Relaxed surfaces of Nb2CuNi5 (Pmm2)

Miller indices refer to the conventional cell with roughly a = 4.2 Å, b = 5.1 Å, c = 4.5 Å. A slab's termination, or an adsorbate's site, needn't be the most stable one. Unless it was free, the lattice is the bulk crystal's, which may come from another functional.

A (100) slab with H added as an adsorbate (Cu6HNb12Ni30), relaxed in r2SCAN with the first 24 atoms held:
49
Lattice="4.4707 5.1226 0 -4.4707 5.1226 0 0 0 25.4442" pbc="T T F"
Nb 0.775 2.561 6.187
Ni -1.435 3.904 6.203
Ni 3.035 3.904 6.203
Ni -3.666 5.123 6.194
Ni 0.805 5.123 6.194
Ni -1.435 6.341 6.203
Ni 3.035 6.341 6.203
Nb 0.775 7.684 6.187
Cu -0.844 2.561 8.262
Ni -2.977 3.835 8.276
Ni 1.494 3.835 8.276
Nb -0.663 5.123 8.275
Nb 3.808 5.123 8.275
Ni -2.977 6.41 8.276
Ni 1.494 6.41 8.276
Cu -0.844 7.684 8.262
Nb 0.732 2.561 10.406
Ni -1.499 3.852 10.406
Ni 2.972 3.852 10.406
Ni -3.66 5.123 10.406
Ni 0.81 5.123 10.406
Ni -1.499 6.393 10.406
Ni 2.972 6.393 10.406
Nb 0.732 7.684 10.406
Cu -0.872 2.563 12.529
Ni 1.492 3.847 12.543
Nb -0.685 5.123 12.533
Nb 3.787 5.123 12.532
Ni 1.492 6.398 12.543
Cu -0.872 7.682 12.529
Ni -2.979 3.845 12.554
Ni -2.979 6.4 12.554
Nb 0.697 2.568 14.683
Ni -1.51 3.852 14.68
Ni 2.963 3.851 14.662
Ni -3.714 5.123 14.675
Ni 0.787 5.123 14.669
Ni -1.51 6.394 14.68
Ni 2.963 6.394 14.662
Nb 0.697 7.677 14.683
Ni 1.479 3.783 16.743
Nb -0.683 5.123 16.701
Nb 3.764 5.123 16.689
Ni 1.479 6.462 16.743
Ni -2.999 3.806 16.766
Ni -2.999 6.439 16.766
Cu -0.803 2.558 16.866
Cu -0.803 7.687 16.866
H -2.497 5.123 17.741

A (100) slab with H added as an adsorbate (Cu6HNb12Ni30), relaxed in r2SCAN with the first 24 atoms held:
49
Lattice="4.4707 5.1226 0 -4.4707 5.1226 0 0 0 25.4442" pbc="T T F"
Cu -0.834 2.561 6.072
Cu -0.834 7.684 6.072
Ni -3.012 3.783 6.197
Ni 1.459 3.783 6.197
Ni -3.012 6.462 6.197
Ni 1.459 6.462 6.197
Nb -0.701 5.123 6.256
Nb 3.77 5.123 6.256
Nb 0.696 2.561 8.26
Ni -1.505 3.848 8.28
Ni 2.966 3.848 8.28
Ni -3.693 5.123 8.26
Ni 0.778 5.123 8.26
Ni -1.505 6.397 8.28
Ni 2.966 6.397 8.28
Nb 0.696 7.684 8.26
Cu -0.864 2.561 10.406
Ni -2.973 3.849 10.406
Ni 1.497 3.849 10.406
Nb -0.677 5.123 10.406
Nb 3.794 5.123 10.406
Ni -2.973 6.396 10.406
Ni 1.497 6.396 10.406
Cu -0.864 7.684 10.406
Nb 0.738 2.561 12.539
Ni -1.495 3.851 12.539
Ni 2.978 3.855 12.546
Ni -3.651 5.124 12.53
Ni 0.819 5.121 12.53
Ni -1.492 6.391 12.546
Ni 2.976 6.394 12.539
Nb 0.736 7.684 12.538
Cu -0.853 2.561 14.671
Ni -2.973 3.835 14.666
Ni 1.505 3.833 14.675
Nb -0.661 5.118 14.677
Nb 3.809 5.127 14.677
Ni -2.965 6.412 14.675
Ni 1.497 6.411 14.666
Cu -0.828 7.684 14.677
Ni -1.452 3.907 16.744
Ni -3.679 5.121 16.737
Ni 0.792 5.124 16.737
Ni 3.019 6.339 16.744
Nb 0.749 2.561 16.751
Ni 3.04 3.885 16.779
Ni -1.43 6.36 16.779
Nb 0.775 7.684 16.757
H -1.938 7.684 17.746

A (100) slab with H added as an adsorbate (Cu6HNb12Ni30), relaxed in r2SCAN with the first 24 atoms held:
49
Lattice="4.4707 5.1226 0 -4.4707 5.1226 0 0 0 25.4442" pbc="T T F"
Cu -0.834 2.561 6.072
Cu -0.834 7.684 6.072
Ni -3.012 3.783 6.197
Ni 1.459 3.783 6.197
Ni -3.012 6.462 6.197
Ni 1.459 6.462 6.197
Nb -0.701 5.123 6.256
Nb 3.77 5.123 6.256
Nb 0.696 2.561 8.26
Ni -1.505 3.848 8.28
Ni 2.966 3.848 8.28
Ni -3.693 5.123 8.26
Ni 0.778 5.123 8.26
Ni -1.505 6.397 8.28
Ni 2.966 6.397 8.28
Nb 0.696 7.684 8.26
Cu -0.864 2.561 10.406
Ni -2.973 3.849 10.406
Ni 1.497 3.849 10.406
Nb -0.677 5.123 10.406
Nb 3.794 5.123 10.406
Ni -2.973 6.396 10.406
Ni 1.497 6.396 10.406
Cu -0.864 7.684 10.406
Nb 0.738 2.561 12.539
Ni -1.49 3.853 12.548
Ni 2.978 3.854 12.541
Ni -3.651 5.123 12.527
Ni 0.821 5.121 12.525
Ni -1.495 6.392 12.547
Ni 2.982 6.394 12.543
Nb 0.739 7.684 12.534
Cu -0.837 2.565 14.698
Ni -2.966 3.828 14.663
Ni 1.504 3.826 14.665
Nb -0.642 5.12 14.67
Nb 3.822 5.124 14.67
Ni -2.969 6.403 14.684
Ni 1.509 6.404 14.651
Cu -0.84 7.68 14.669
Ni 3.031 3.885 16.728
Ni 0.83 5.126 16.741
Ni -1.403 6.343 16.745
Ni 3.051 6.32 16.738
Nb 0.782 7.671 16.738
Nb 0.77 2.553 16.763
Ni -1.409 3.882 16.8
Ni -3.638 5.128 16.793
H -2.766 4.036 17.805

A (100) slab with N added as an adsorbate (Cu6NNb12Ni30), relaxed in r2SCAN with the first 24 atoms held:
49
Lattice="4.4707 5.1226 0 -4.4707 5.1226 0 0 0 25.4442" pbc="T T F"
Nb 0.775 2.561 6.187
Ni -1.435 3.904 6.203
Ni 3.035 3.904 6.203
Ni -3.666 5.123 6.194
Ni 0.805 5.123 6.194
Ni -1.435 6.341 6.203
Ni 3.035 6.341 6.203
Nb 0.775 7.684 6.187
Cu -0.844 2.561 8.262
Ni -2.977 3.835 8.276
Ni 1.494 3.835 8.276
Nb -0.663 5.123 8.275
Nb 3.808 5.123 8.275
Ni -2.977 6.41 8.276
Ni 1.494 6.41 8.276
Cu -0.844 7.684 8.262
Nb 0.732 2.561 10.406
Ni -1.499 3.852 10.406
Ni 2.972 3.852 10.406
Ni -3.66 5.123 10.406
Ni 0.81 5.123 10.406
Ni -1.499 6.393 10.406
Ni 2.972 6.393 10.406
Nb 0.732 7.684 10.406
Cu -0.883 2.556 12.517
Ni -2.983 3.846 12.545
Ni 1.493 3.848 12.543
Nb -0.692 5.123 12.529
Ni -2.983 6.399 12.545
Ni 1.493 6.397 12.543
Cu -0.883 7.689 12.517
Nb 3.784 5.123 12.557
Ni 0.769 5.123 14.649
Nb 0.675 2.6 14.65
Ni -1.541 3.833 14.656
Ni 2.967 3.875 14.7
Ni -3.719 5.123 14.675
Ni -1.541 6.412 14.656
Ni 2.967 6.371 14.7
Nb 0.675 7.646 14.65
Ni 1.441 3.931 16.714
Nb -0.966 5.123 16.719
Ni 1.441 6.315 16.714
Cu -0.79 2.536 16.823
Ni -2.976 3.442 16.793
Nb 4.005 5.123 16.812
Ni -2.976 6.803 16.793
Cu -0.79 7.709 16.823
N -2.925 5.123 17.48

A (100) slab with N added as an adsorbate (Cu6NNb12Ni30), relaxed in r2SCAN with the first 24 atoms held:
49
Lattice="4.4707 5.1226 0 -4.4707 5.1226 0 0 0 25.4442" pbc="T T F"
Cu -0.834 2.561 6.072
Cu -0.834 7.684 6.072
Ni -3.012 3.783 6.197
Ni 1.459 3.783 6.197
Ni -3.012 6.462 6.197
Ni 1.459 6.462 6.197
Nb -0.701 5.123 6.256
Nb 3.77 5.123 6.256
Nb 0.696 2.561 8.26
Ni -1.505 3.848 8.28
Ni 2.966 3.848 8.28
Ni -3.693 5.123 8.26
Ni 0.778 5.123 8.26
Ni -1.505 6.397 8.28
Ni 2.966 6.397 8.28
Nb 0.696 7.684 8.26
Cu -0.864 2.561 10.406
Ni -2.973 3.849 10.406
Ni 1.497 3.849 10.406
Nb -0.677 5.123 10.406
Nb 3.794 5.123 10.406
Ni -2.973 6.396 10.406
Ni 1.497 6.396 10.406
Cu -0.864 7.684 10.406
Nb 0.741 2.561 12.53
Ni -1.5 3.852 12.544
Ni 2.978 3.85 12.537
Ni -3.647 5.114 12.523
Ni 0.824 5.131 12.523
Ni -1.493 6.395 12.537
Ni 2.971 6.394 12.544
Nb 0.736 7.684 12.556
Ni 1.512 3.844 14.645
Nb -0.661 5.101 14.643
Nb 3.809 5.144 14.643
Ni -2.959 6.401 14.645
Cu -0.827 2.561 14.659
Ni -2.994 3.808 14.708
Ni 1.476 6.437 14.708
Cu -0.84 7.684 14.68
Ni -1.452 3.762 16.71
Ni -3.706 5.11 16.722
Ni 0.765 5.136 16.722
Ni 3.019 6.483 16.71
Nb 1.002 2.561 16.764
Ni 2.978 4.232 16.794
Ni -1.493 6.013 16.794
Nb 0.512 7.684 16.9
N -1.495 7.684 17.51

A (100) slab with N added as an adsorbate (Cu6NNb12Ni30), relaxed in r2SCAN with the first 24 atoms held:
49
Lattice="4.4707 5.1226 0 -4.4707 5.1226 0 0 0 25.4442" pbc="T T F"
Cu -0.834 2.561 6.072
Cu -0.834 7.684 6.072
Ni -3.012 3.783 6.197
Ni 1.459 3.783 6.197
Ni -3.012 6.462 6.197
Ni 1.459 6.462 6.197
Nb -0.701 5.123 6.256
Nb 3.77 5.123 6.256
Nb 0.696 2.561 8.26
Ni -1.505 3.848 8.28
Ni 2.966 3.848 8.28
Ni -3.693 5.123 8.26
Ni 0.778 5.123 8.26
Ni -1.505 6.397 8.28
Ni 2.966 6.397 8.28
Nb 0.696 7.684 8.26
Cu -0.864 2.561 10.406
Ni -2.973 3.849 10.406
Ni 1.497 3.849 10.406
Nb -0.677 5.123 10.406
Nb 3.794 5.123 10.406
Ni -2.973 6.396 10.406
Ni 1.497 6.396 10.406
Cu -0.864 7.684 10.406
Ni -1.505 3.845 12.55
Ni 2.973 3.853 12.529
Ni -3.66 5.12 12.541
Ni 0.814 5.126 12.523
Ni -1.509 6.391 12.537
Ni 2.971 6.396 12.548
Nb 0.73 7.682 12.532
Nb 0.725 2.559 12.553
Ni 1.502 3.853 14.621
Nb -0.677 5.126 14.642
Nb 3.798 5.112 14.644
Cu -0.84 2.552 14.718
Ni -2.981 3.85 14.688
Ni -3.009 6.429 14.684
Ni 1.512 6.41 14.672
Cu -0.857 7.683 14.651
Ni 2.987 3.83 16.7
Ni -1.452 3.951 16.71
Ni 0.781 5.152 16.727
Ni -1.439 6.366 16.707
Nb 0.754 7.661 16.726
Ni -3.67 5.032 16.834
Nb 0.728 2.642 16.866
Ni 2.94 6.28 16.851
N 0 1.186 17.834
